Relaxed point defects in Hf8C2O (C2/m)

Each is one defect in a periodic cell, named by the atoms that it adds and removes. Nearby atoms may have rearranged, and its site needn't be the most stable one. Unless it was free, the lattice is the bulk crystal's, which may come from another functional.

One interstitial Cl atom (C12ClHf48O6), relaxed in r2SCAN with the lattice free:
67
Lattice="-0.0987 -0.0009 9.7714 -4.9555 -11.4673 -4.891 0.4284 -23.0368 -19.5374" pbc="T T T"
Hf -3.487 -30.614 -20.724
C -3.492 -30.661 -18.268
Hf -3.685 -28.461 -18.33
Hf -2.924 -27.016 -15.91
Hf -3.565 -30.594 -15.845
Hf -0.788 -24.689 -15.8
Hf -0.529 -21.464 -15.846
O 0.366 -23.057 -14.629
Hf -3.586 -25.2 -13.477
C -3.544 -30.657 -13.392
Hf -3.757 -28.462 -13.428
C -3.63 -22.99 -13.384
Hf -1.459 -22.853 -13.377
Hf -3.858 -20.796 -13.395
Hf -0.792 -19.31 -13.414
Hf -2.957 -26.992 -11.031
Hf -3.692 -22.939 -10.962
Hf -3.051 -19.333 -11.027
C -0.883 -19.23 -11
Hf -0.863 -24.65 -10.905
Hf -0.688 -21.427 -10.948
Hf -0.92 -17.012 -10.922
O 0.221 -15.383 -9.752
O 0.284 -23.024 -9.739
Hf -3.64 -25.205 -8.58
Hf -3.894 -20.796 -8.595
Hf -0.86 -19.308 -8.565
Hf -3.739 -17.528 -8.634
C -3.684 -22.991 -8.514
Hf -1.514 -22.846 -8.461
C -3.743 -15.287 -8.518
Hf -1.572 -15.17 -8.492
Hf -0.949 -11.624 -8.544
Hf -3.735 -22.927 -6.074
Hf -3.059 -19.689 -6.123
C -0.916 -19.275 -6.108
Cl -3.412 -17.308 -6.134
Hf -3.834 -14.926 -6.078
Hf -0.794 -13.764 -6.065
Hf -3.197 -11.676 -6.141
C -1.018 -11.57 -6.114
Hf -0.897 -17.034 -6.044
Hf -1.05 -9.344 -6.034
O 0.189 -15.382 -4.862
O 0.086 -7.685 -4.88
Hf -0.998 -11.626 -3.668
Hf -3.832 -9.837 -3.712
Hf -3.782 -17.508 -3.61
C -3.799 -15.287 -3.628
Hf -1.621 -15.181 -3.589
Hf -4.024 -13.067 -3.649
Hf -1.711 -7.513 -3.595
Hf -3.209 -11.663 -1.258
Hf -3.858 -15.248 -1.199
Hf -0.851 -13.757 -1.179
C -1.047 -11.563 -1.233
Hf -1.099 -9.339 -1.154
Hf -0.989 -6.056 -1.175
C -1.119 -3.846 -1.237
O 0.018 -7.782 0.031
Hf -4.055 -13.083 1.193
Hf -3.872 -9.844 1.194
Hf -1.131 -3.898 1.243
Hf -1.752 -7.526 1.295
Hf -0.99 -6.071 3.69
C -1.182 -3.872 3.655
Hf -1.179 -3.909 6.086
